Relaxed surfaces of GdYGa18B4N24 (P1)

Miller indices refer to the conventional cell with roughly a = 7.4 Å, b = 9.5 Å, c = 10.8 Å, alpha = 90.0°, beta = 110.8°, gamma = 50.2°. A slab's termination, or an adsorbate's site, needn't be the most stable one. Unless it was free, the lattice is the bulk crystal's, which may come from another functional.

A (10-4) slab (16 B, 72 Ga, 4 Gd, 96 N and 4 Y atoms, net moment 28 μB), relaxed in r2SCAN with the first 96 atoms held:
192
Lattice="9.4459 0 0 -0.0071 20.1842 0 0 0 24.791" pbc="T T F"
N 3.241 8.015 10.396
N 3.044 18.11 10.397
N 9.404 8.055 10.502
N 6.32 18.154 10.503
N 6.799 2.99 10.605
Ga 3.06 4.982 10.649
Ga 3.205 9.983 10.643
Ga 9.377 10.006 10.627
N 8.908 13.101 10.588
Ga 3.081 20.081 10.646
Ga 6.346 20.11 10.629
Ga -0.001 4.916 10.702
Ga 6.423 4.885 10.661
Ga 6.286 15.009 10.704
Ga 9.307 14.992 10.655
Ga 3.224 15.076 10.651
Ga 0.033 0.064 10.773
N 2.774 3.035 10.79
Ga 6.256 10.159 10.772
N 3.524 13.133 10.783
N 9.439 2.89 10.934
N 6.213 8.242 10.937
N 6.286 12.982 10.937
N 0.071 18.329 10.922
Ga 1.657 7.544 11.424
Ga 4.625 17.635 11.422
N 4.722 0.349 11.545
N 1.567 10.403 11.548
B 7.788 12.512 11.545
N 1.608 0.776 11.623
N 7.87 0.764 11.579
B 1.542 2.425 11.618
B 7.938 2.415 11.551
Y 4.808 2.55 11.566
N 4.747 5.426 11.552
N 1.541 5.637 11.559
N 7.895 5.62 11.582
Ga 7.817 7.511 11.621
N 4.68 10.868 11.621
N 7.866 10.858 11.576
B 4.749 12.518 11.614
Gd 1.47 12.626 11.562
N 1.538 15.524 11.552
N 4.745 15.731 11.564
N 7.833 15.717 11.584
Ga 7.913 17.609 11.617
Ga 4.671 7.418 11.689
Ga 1.611 17.515 11.686
N 7.774 2.96 13.103
N 7.963 13.049 13.102
N 1.604 3.004 13.208
N 4.681 13.089 13.207
Ga 1.63 4.96 13.335
N 2.075 8.024 13.31
Ga 4.653 15.04 13.333
Ga 7.927 15.017 13.349
N 4.184 18.135 13.294
Ga 7.811 4.93 13.352
Ga 1.699 9.919 13.367
Ga 4.721 9.95 13.407
Ga 7.782 10.016 13.354
Ga 1.562 20.043 13.41
Ga 4.583 20.025 13.36
Ga 7.946 20.11 13.357
Ga 4.755 5.098 13.479
N 7.496 8.068 13.496
Ga 1.532 15.193 13.478
N 8.246 18.167 13.488
N 4.8 3.179 13.628
N 4.716 7.924 13.64
N 1.489 13.276 13.643
N 1.562 18.016 13.643
Ga 9.354 2.485 14.127
Ga 6.379 12.578 14.129
N 6.267 0.374 14.258
N 0.028 0.581 14.269
N 3.116 0.567 14.29
Ga 3.196 2.458 14.323
N -0.002 5.383 14.251
N 3.147 5.798 14.285
N 6.33 5.81 14.329
B 3.214 7.449 14.257
B 6.264 7.459 14.324
Y 0.084 7.584 14.272
N 0.023 10.46 14.258
N 3.172 10.654 14.288
N 6.264 10.671 14.265
Ga 3.093 12.545 14.327
N 6.29 15.437 14.253
N 3.143 15.892 14.282
N 9.402 15.902 14.327
B 3.065 17.546 14.251
B 0.025 17.552 14.32
Gd 6.192 17.66 14.268
Ga 6.34 2.365 14.392
Ga 9.393 12.452 14.395
N 7.976 3.072 7.818
N 7.756 13.182 7.809
N 4.192 8.033 7.939
N 1.539 3.184 7.978
N 4.744 13.28 7.967
N 2.069 18.109 7.957
Ga 8.001 4.872 8.112
N 8.367 8.038 8.052
Ga 4.551 9.82 8.058
Ga 8.007 9.83 8.099
Ga 7.735 14.981 8.114
N 7.373 18.121 8.066
Ga 1.729 19.9 8.062
Ga 7.717 19.916 8.099
Ga 1.563 4.996 8.173
Ga 4.661 4.962 8.236
Ga 1.564 9.745 8.246
Ga 1.617 15.074 8.242
Ga 4.721 15.091 8.172
Ga 4.716 19.834 8.246
N 4.686 3.167 8.312
N 1.594 13.277 8.323
N 1.558 7.927 8.384
N 4.723 18.017 8.381
N 0.017 0.383 8.676
Ga 6.409 2.536 8.725
Gd 6.268 7.642 8.723
N 6.271 10.49 8.673
Ga 9.318 12.634 8.718
Y 0.009 17.749 8.731
N 3.186 0.599 8.799
N 6.246 0.623 8.767
Ga 0.014 2.427 8.802
N 6.367 5.482 8.804
N 3.116 5.87 8.829
B 0.128 7.493 8.829
B 3.016 7.51 8.809
N 0.041 10.721 8.77
N 3.098 10.699 8.801
Ga 6.272 12.53 8.792
N 9.363 15.611 8.805
N 3.171 15.963 8.836
B 3.262 17.598 8.815
B 6.155 17.583 8.832
Ga 3.037 2.505 8.869
N 0.018 5.839 8.855
Ga 3.247 12.605 8.865
N 6.264 15.933 8.861
N 6.334 8.12 15.845
N 9.394 18.213 15.846
N 3.034 8.048 15.853
N 3.257 18.138 15.85
Ga 0.002 0.028 16.113
N 9.017 2.958 16.087
Ga 9.293 4.869 16.149
Ga 6.284 10.122 16.115
N 6.714 13.044 16.096
Ga 3.156 20.165 16.145
N 3.525 3.011 16.227
Ga 3.276 4.941 16.155
Ga 3.134 10.076 16.15
N 2.765 13.104 16.231
Ga 3.008 15.034 16.151
Ga 6.446 14.954 16.155
N 6.305 2.91 16.274
Ga 6.277 4.924 16.312
Ga 0.016 10.077 16.316
N 9.428 13 16.277
Ga 0.012 15.016 16.309
Ga 6.267 20.171 16.323
B 7.756 2.234 16.503
B 4.822 2.264 16.529
Ga 4.712 7.413 16.525
N 0.039 8.155 16.545
B 7.979 12.321 16.508
B 1.467 12.354 16.53
Ga 1.574 17.509 16.523
N 6.245 18.253 16.58
N 4.721 0.888 16.809
N 7.855 0.856 16.805
Ga 1.61 7.138 16.827
Ga 7.804 7.339 16.803
N 7.883 10.942 16.803
N 1.568 10.978 16.804
Ga 4.677 17.224 16.838
Ga 7.927 17.434 16.811
N 1.583 0.472 17.046
N 1.563 5.289 16.986
N 4.71 10.581 17.046
N 4.725 15.369 16.988
N 7.844 5.568 17.119
N 4.727 5.682 17.073
N 7.892 15.661 17.118
N 1.56 15.778 17.069
Y 4.747 12.673 17.345
Gd 1.539 2.569 17.409

A (120) slab (12 B, 54 Ga, 3 Gd, 72 N and 3 Y atoms, net moment 21 μB), relaxed in r2SCAN with the first 48 atoms held:
144
Lattice="10.8234 0 0 -5.3666 10.092 0 0 0 28.8509" pbc="T T F"
N 2.623 8.051 12.413
B -0.863 2.393 12.707
N 2.993 2.941 12.689
Ga 2.752 4.912 12.726
Ga 4.495 7.485 12.734
Ga 2.773 9.997 12.7
N 4.507 0.738 12.785
N 9.922 0.74 12.785
Ga 8.167 4.906 12.846
N -0.889 5.599 12.753
N 4.525 5.594 12.812
Ga -0.913 7.49 12.834
B 4.542 2.389 12.853
N 8.406 2.938 12.882
Ga -2.642 9.999 12.867
N -2.782 8.057 13.167
N 0.096 2.978 13.828
Ga 0.037 4.869 14.227
Ga 7.109 2.346 14.311
Ga 1.966 2.47 14.269
N 7.193 5.795 14.321
N 5.616 8.024 14.322
Ga 5.499 9.975 14.296
Ga 5.309 0.033 14.394
N 7.237 0.353 14.386
N 1.815 0.566 14.388
N 5.161 2.861 14.355
Ga 5.402 4.885 14.361
N 1.855 5.368 14.359
B -3.616 7.445 14.391
Y 1.844 7.569 14.446
N -0.215 8.208 14.438
Gd -0.881 2.507 15.835
N 9.947 0.283 15.932
B 4.474 2.398 15.903
N 7.864 3.165 15.854
Ga 8.038 5.082 15.897
N -0.859 5.405 15.904
N 4.547 5.61 15.904
N -2.938 7.906 15.929
Ga -2.696 9.932 15.929
N 4.462 0.749 15.969
N 2.886 2.984 15.965
Ga 2.769 4.94 15.991
Ga -0.983 7.396 15.978
Ga 4.691 7.515 16.02
Ga 2.758 9.9 16.063
N 2.807 8.004 16.438
N 7.395 0.626 7.842
N 5.798 3.315 7.796
N 1.902 0.723 7.89
Ga 7.373 2.421 8.085
N 0.447 8.009 8.078
Ga 0.453 9.832 8.122
Ga 5.773 5.09 8.15
N 1.771 5.896 8.178
Ga 1.442 2.415 8.339
Ga 0.18 4.934 8.319
N 7.339 6.02 8.271
Ga -5.064 9.941 8.263
N -0.256 3.116 8.373
B 1.725 7.365 8.381
N 5.935 8.101 8.356
B -3.568 7.445 8.456
N 2.8 8.066 9.086
N -2.463 8.151 9.154
Ga -2.519 10.029 9.349
Ga 2.85 9.971 9.407
N 4.669 0.41 9.531
N 9.96 0.81 9.519
Y 4.575 2.623 9.501
Ga 4.508 7.449 9.482
Ga -0.683 7.52 9.484
B -0.964 2.467 9.605
N 8.38 3.005 9.647
Ga -2.588 4.955 9.608
N 2.463 3.254 9.686
Ga 2.667 5.181 9.656
N 4.576 5.47 9.653
N -0.848 5.649 9.718
N 1.872 0.375 11.136
N 7.321 0.526 11.096
Gd -3.59 7.624 11.098
Ga 10.738 0.072 11.159
N -0.208 2.873 11.226
Ga -0.007 4.866 11.239
N 7.272 5.358 11.238
N 5.133 8.255 11.152
Ga 0.138 10.039 11.23
Ga 1.754 2.357 11.255
Ga 7.375 2.439 11.283
Ga 5.459 4.852 11.334
N 1.753 5.846 11.326
N 0.24 8.042 11.308
N 5.454 2.929 11.638
B 1.604 7.361 11.574
N 5.278 2.988 17.175
Ga 5.447 4.939 17.433
N 0.28 7.988 17.387
Ga 0.061 9.959 17.449
N 1.821 0.541 17.496
Ga 7.166 2.444 17.45
Ga 0.079 4.965 17.535
N 1.866 5.764 17.506
N 7.217 5.783 17.511
B -3.623 7.414 17.52
Ga 5.506 9.927 17.541
N 7.21 0.542 17.553
Ga 1.836 2.44 17.551
B 1.895 7.408 17.552
N 5.693 7.965 17.615
N -0.02 3.023 17.816
N -2.728 7.986 18.73
Ga -0.833 7.503 18.941
N 9.89 0.731 19.029
N 8.362 3.023 18.985
N -0.882 5.613 19.027
N 2.49 7.859 19.041
Ga -2.674 9.896 19.015
N 4.53 0.302 19.147
B -0.922 2.518 19.053
Ga -2.659 5.026 19.074
Ga 2.767 9.904 19.105
N 2.501 3.132 19.248
Ga 2.693 5.05 19.168
N 4.6 5.387 19.184
Ga 4.507 7.353 19.169
Y 4.581 2.51 19.298
B 1.489 7.245 20.139
Ga 1.38 2.182 20.419
Ga 0.096 4.814 20.415
Ga 5.404 9.897 20.442
N -0.32 2.966 20.465
N 1.657 5.866 20.512
N 0.253 7.955 20.48
Ga 0.392 9.777 20.476
Ga 7.439 2.336 20.57
Ga 5.83 4.902 20.642
N 1.756 0.376 20.68
N 7.389 0.491 20.723
N 7.47 5.682 20.72
N 5.299 8.094 20.707
N 5.819 3.107 21.011
Gd -3.371 7.782 21.032
